Relaxed structures: Cmcm Sr3Sn2O7(100) on I4/mmm K2MgH4(001)

1 cell of Sr3Sn2O7(100) on 2 of K2MgH4(001), with [010] along [1-10]; the film is strained by −1.3% and −2.6% in the plane and +1.8% along its normal. The learned potential PET-MAD placed the film on the substrate, for up to three pairs of terminations. DFT then relaxed up to 6 Å on each side of the interface, with the rest of the substrate held and the rest of the film rigid, and the same atoms of each slab alone.

The interface (24 H, 12 K, 6 Mg, 28 O, 8 Sn and 12 Sr atoms), relaxed in r2SCAN+rVV10:
90
Lattice="3.9862 3.9862 0 -3.9862 3.9862 0 0 0 51.84" pbc="T T F"
H -0.007 3.982 6.701
H 3.979 3.982 6.701
K -1.996 5.974 6.737
K 1.99 5.974 6.737
H 0.003 1.993 8.694
H -1.995 3.99 8.69
Mg -0.001 3.986 8.675
H 1.991 3.99 8.69
Mg 3.985 3.986 8.675
H 0.003 5.979 8.694
K 1.987 1.989 10.611
K 1.987 5.975 10.611
H -0.003 3.985 10.678
H 3.983 3.985 10.678
K 0 0 13.43
H -1.993 1.993 13.38
H 1.993 1.993 13.38
K 0 3.986 13.43
Mg -1.993 1.993 15.379
H 0 1.993 15.379
Mg 1.993 1.993 15.379
H -1.993 3.986 15.379
H 1.993 3.986 15.379
H 0 5.979 15.379
K 0 0 17.328
K 0 3.986 17.328
H -1.993 1.993 17.378
H 1.993 1.993 17.378
K -1.974 2.001 20.134
H -3.967 3.995 20.069
H 0.016 3.991 20.07
K -1.977 5.984 20.134
H 0.019 1.999 22.066
Mg -3.971 3.988 22.064
H -1.973 3.994 22.066
Mg 0.025 3.997 22.064
H 2.013 3.994 22.051
H 0.019 5.986 22.052
K -1.962 2.011 23.99
K -1.982 5.976 23.99
H 0.048 4.01 24.076
H 0.004 7.953 24.076
O -1.716 2.057 26.554
O -2.018 5.734 26.555
Sr 0.033 0.085 26.708
Sr -0.053 3.988 26.707
O 1.689 3.935 28.424
O 0.086 6.32 28.431
Sn -1.918 1.938 28.601
Sn -1.903 5.94 28.601
O 0.086 1.58 28.823
O -1.546 3.937 28.828
O 1.844 5.707 30.65
O -1.693 6.172 30.649
Sr -3.821 3.882 30.666
Sr 0.14 3.858 30.667
O 0.114 1.919 32.4
O -1.88 3.909 32.392
Sn -1.882 1.912 32.699
Sn -1.878 5.905 32.699
O 0.114 5.9 32.95
O 2.109 3.908 32.962
Sr -3.851 3.925 34.58
Sr 0.091 3.888 34.579
O -1.685 2.118 34.757
O -2.072 5.697 34.757
O 0.309 4.111 36.993
O -0.084 7.694 36.993
Sr -1.856 5.918 37.172
Sr 2.085 5.881 37.172
O 0.119 1.916 38.79
O -1.879 3.906 38.798
Sn -3.87 3.913 39.051
Sn 0.111 3.905 39.052
O 2.107 3.912 39.35
O 0.111 5.902 39.357
O -0.144 3.64 41.093
O -3.618 4.176 41.092
Sr -1.858 5.928 41.084
Sr 2.08 5.877 41.085
O 2.105 3.905 42.822
O 0.116 5.902 42.809
Sn -3.871 3.913 43.137
Sn 0.109 3.905 43.138
O 0.105 1.915 43.409
O -1.882 3.914 43.392
Sr -1.835 5.947 44.984
Sr 2.053 5.862 44.984
O 0.315 4.126 45.164
O -0.093 7.674 45.164

The strained slab of Cmcm Sr3Sn2O7(100) alone (28 O, 8 Sn and 12 Sr atoms), relaxed in r2SCAN+rVV10:
48
Lattice="3.9862 3.9862 0 -3.9862 3.9862 0 0 0 32" pbc="T T F"
O -1.688 2.056 6.697
O -2.011 5.705 6.698
Sr 0.038 0.104 6.847
Sr -0.069 3.986 6.844
O 1.667 3.932 8.56
O 0.093 6.348 8.574
Sn -1.912 1.936 8.736
Sn -1.898 5.937 8.736
O 0.092 1.548 8.967
O -1.509 3.933 8.974
Sr -3.812 3.873 10.807
Sr 0.155 3.851 10.808
O 1.846 5.704 10.787
O -1.69 6.178 10.788
O 0.121 1.917 12.539
O -1.873 3.908 12.531
Sn -1.875 1.911 12.837
Sn -1.871 5.904 12.837
O 2.116 3.907 13.1
O 0.121 5.899 13.088
Sr -3.844 3.924 14.718
Sr 0.098 3.887 14.718
O -1.679 2.116 14.895
O -2.065 5.696 14.895
O 0.316 4.11 17.131
O -0.077 7.693 17.132
Sr -1.849 5.917 17.31
Sr 2.092 5.879 17.31
O 0.126 1.915 18.929
O -1.872 3.904 18.936
Sn -3.863 3.911 19.19
Sn 0.118 3.904 19.19
O 2.114 3.911 19.488
O 0.117 5.901 19.495
O -0.137 3.639 21.231
O -3.611 4.175 21.231
Sr -1.851 5.927 21.222
Sr 2.087 5.875 21.224
O 0.123 5.9 22.948
O 2.112 3.904 22.96
Sn -3.864 3.911 23.276
Sn 0.115 3.904 23.276
O 0.112 1.914 23.547
O -1.875 3.913 23.53
Sr -1.828 5.945 25.122
Sr 2.06 5.861 25.122
O 0.322 4.125 25.303
O -0.086 7.672 25.302
